Relaxed surfaces of IrTaW6 (P4/nmm)

Miller indices refer to the conventional cell with roughly a = 3.2 Å, c = 25.2 Å. A slab's termination, or an adsorbate's site, needn't be the most stable one. Unless it was free, the lattice is the bulk crystal's, which may come from another functional.

A (001) slab (2 Ir, 2 Ta and 12 W atoms), relaxed in r2SCAN:
16
Lattice="3.1876 0 0 0 3.1876 0 0 0 38.2335" pbc="T T F"
Ir 2.391 2.391 7.475
Ta 0.797 0.797 8.771
W 2.391 2.391 10.474
W 0.797 0.797 11.997
W 2.391 2.391 13.614
W 0.797 0.797 15.164
W 2.391 2.391 16.759
W 0.797 0.797 18.321
W 2.391 2.391 19.913
W 0.797 0.797 21.475
W 2.391 2.391 23.07
W 0.797 0.797 24.619
W 2.391 2.391 26.237
W 0.797 0.797 27.759
Ta 2.391 2.391 29.462
Ir 0.797 0.797 30.759

A (001) slab with H2O added as an adsorbate (2 H, 8 Ir, 1 O, 8 Ta and 48 W atoms), relaxed in r2SCAN with the first 32 atoms held:
67
Lattice="6.3752 0 0 0 6.3752 0 0 0 38.2335" pbc="T T F"
Ir 2.391 2.391 6.225
Ir 5.578 2.391 6.225
Ir 2.391 5.578 6.225
Ir 5.578 5.578 6.225
Ta 0.797 0.797 7.521
Ta 3.985 0.797 7.521
Ta 0.797 3.985 7.521
Ta 3.985 3.985 7.521
W 2.391 2.391 9.224
W 5.578 2.391 9.224
W 2.391 5.578 9.224
W 5.578 5.578 9.224
W 0.797 0.797 10.747
W 3.985 0.797 10.747
W 0.797 3.985 10.747
W 3.985 3.985 10.747
W 2.391 2.391 12.364
W 5.578 2.391 12.364
W 2.391 5.578 12.364
W 5.578 5.578 12.364
W 0.797 0.797 13.914
W 3.985 0.797 13.914
W 0.797 3.985 13.914
W 3.985 3.985 13.914
W 2.391 2.391 15.509
W 5.578 2.391 15.509
W 2.391 5.578 15.509
W 5.578 5.578 15.509
W 0.797 0.797 17.071
W 3.985 0.797 17.071
W 0.797 3.985 17.071
W 3.985 3.985 17.071
W 2.391 2.391 18.671
W 5.579 2.391 18.671
W 2.391 5.579 18.671
W 5.579 5.579 18.671
W 0.798 0.798 20.232
W 3.985 0.797 20.232
W 0.798 3.985 20.232
W 3.985 3.985 20.233
W 2.392 2.392 21.831
W 5.58 2.392 21.831
W 2.392 5.579 21.831
W 5.58 5.579 21.831
W 0.799 0.798 23.382
W 3.986 0.798 23.38
W 0.799 3.986 23.38
W 3.986 3.986 23.379
W 2.393 2.393 25.001
W 5.579 2.393 25.001
W 2.393 5.579 25
W 5.579 5.579 25.001
W 0.796 0.798 26.532
W 3.987 0.798 26.521
W 0.797 3.986 26.521
W 3.988 3.986 26.523
Ta 2.392 2.39 28.225
Ta 5.584 2.391 28.234
Ta 2.392 5.583 28.224
Ta 5.585 5.582 28.234
Ir 3.988 0.798 29.514
Ir 0.817 3.986 29.516
Ir 3.968 3.987 29.524
Ir 0.809 0.8 29.555
O 1.126 0.828 31.797
H 1.78 0.121 31.911
H 1.622 1.654 31.915

A (001) slab with H2O added as an adsorbate (2 H, 8 Ir, 1 O, 8 Ta and 48 W atoms), relaxed in r2SCAN with the first 32 atoms held:
67
Lattice="6.3752 0 0 0 6.3752 0 0 0 38.2335" pbc="T T F"
Ir 2.391 2.391 6.225
Ir 5.578 2.391 6.225
Ir 2.391 5.578 6.225
Ir 5.578 5.578 6.225
Ta 0.797 0.797 7.521
Ta 3.985 0.797 7.521
Ta 0.797 3.985 7.521
Ta 3.985 3.985 7.521
W 2.391 2.391 9.224
W 5.578 2.391 9.224
W 2.391 5.578 9.224
W 5.578 5.578 9.224
W 0.797 0.797 10.747
W 3.985 0.797 10.747
W 0.797 3.985 10.747
W 3.985 3.985 10.747
W 2.391 2.391 12.364
W 5.578 2.391 12.364
W 2.391 5.578 12.364
W 5.578 5.578 12.364
W 0.797 0.797 13.914
W 3.985 0.797 13.914
W 0.797 3.985 13.914
W 3.985 3.985 13.914
W 2.391 2.391 15.509
W 5.578 2.391 15.509
W 2.391 5.578 15.509
W 5.578 5.578 15.509
W 0.797 0.797 17.071
W 3.985 0.797 17.071
W 0.797 3.985 17.071
W 3.985 3.985 17.071
W 2.391 2.391 18.671
W 5.578 2.391 18.671
W 2.391 5.579 18.671
W 5.578 5.579 18.671
W 0.797 0.798 20.232
W 3.984 0.798 20.232
W 0.797 3.985 20.232
W 3.984 3.985 20.232
W 2.391 2.392 21.83
W 5.578 2.392 21.831
W 2.391 5.58 21.83
W 5.578 5.579 21.831
W 0.797 0.798 23.38
W 3.984 0.798 23.38
W 0.797 3.986 23.379
W 3.984 3.986 23.379
W 2.391 2.393 24.998
W 5.578 2.392 25.001
W 2.391 5.58 24.998
W 5.578 5.58 25.002
W 0.795 0.798 26.526
W 3.986 0.798 26.526
W 0.794 3.986 26.522
W 3.988 3.986 26.522
Ta 2.391 2.397 28.212
Ta 5.578 2.388 28.241
Ta 2.391 5.575 28.212
Ta 5.578 5.588 28.241
Ir 0.812 0.799 29.524
Ir 3.969 0.799 29.524
Ir 0.807 3.985 29.515
Ir 3.974 3.985 29.515
H 1.636 2.038 31.911
H 3.145 2.038 31.911
O 2.391 1.444 32.046

A (001) slab with NH3 added as an adsorbate (3 H, 8 Ir, 1 N, 8 Ta and 48 W atoms), relaxed in r2SCAN with the first 32 atoms held:
68
Lattice="6.3752 0 0 0 6.3752 0 0 0 38.2335" pbc="T T F"
Ir 2.391 2.391 6.225
Ir 5.578 2.391 6.225
Ir 2.391 5.578 6.225
Ir 5.578 5.578 6.225
Ta 0.797 0.797 7.521
Ta 3.985 0.797 7.521
Ta 0.797 3.985 7.521
Ta 3.985 3.985 7.521
W 2.391 2.391 9.224
W 5.578 2.391 9.224
W 2.391 5.578 9.224
W 5.578 5.578 9.224
W 0.797 0.797 10.747
W 3.985 0.797 10.747
W 0.797 3.985 10.747
W 3.985 3.985 10.747
W 2.391 2.391 12.364
W 5.578 2.391 12.364
W 2.391 5.578 12.364
W 5.578 5.578 12.364
W 0.797 0.797 13.914
W 3.985 0.797 13.914
W 0.797 3.985 13.914
W 3.985 3.985 13.914
W 2.391 2.391 15.509
W 5.578 2.391 15.509
W 2.391 5.578 15.509
W 5.578 5.578 15.509
W 0.797 0.797 17.071
W 3.985 0.797 17.071
W 0.797 3.985 17.071
W 3.985 3.985 17.071
W 2.391 2.39 18.671
W 5.578 2.39 18.671
W 2.391 5.578 18.671
W 5.578 5.578 18.671
W 0.797 0.796 20.233
W 3.985 0.796 20.233
W 0.797 3.984 20.233
W 3.985 3.984 20.233
W 2.391 2.389 21.831
W 5.578 2.389 21.831
W 2.391 5.577 21.831
W 5.578 5.577 21.831
W 0.797 0.795 23.38
W 3.985 0.795 23.381
W 0.797 3.983 23.381
W 3.985 3.983 23.383
W 2.389 2.387 25.001
W 5.58 2.387 25.001
W 2.389 5.577 25.001
W 5.58 5.577 25.001
W 0.797 0.794 26.526
W 3.985 0.794 26.522
W 0.797 3.982 26.522
W 3.985 3.982 26.532
Ta 2.395 2.391 28.233
Ta 5.574 2.391 28.233
Ta 2.394 5.572 28.235
Ta 5.575 5.572 28.235
Ir 0.797 0.798 29.54
Ir 3.985 0.792 29.52
Ir 0.797 3.978 29.52
Ir 3.985 3.981 29.583
N 3.985 3.95 31.739
H 3.156 3.467 32.073
H 4.813 3.467 32.073
H 3.985 4.902 32.092
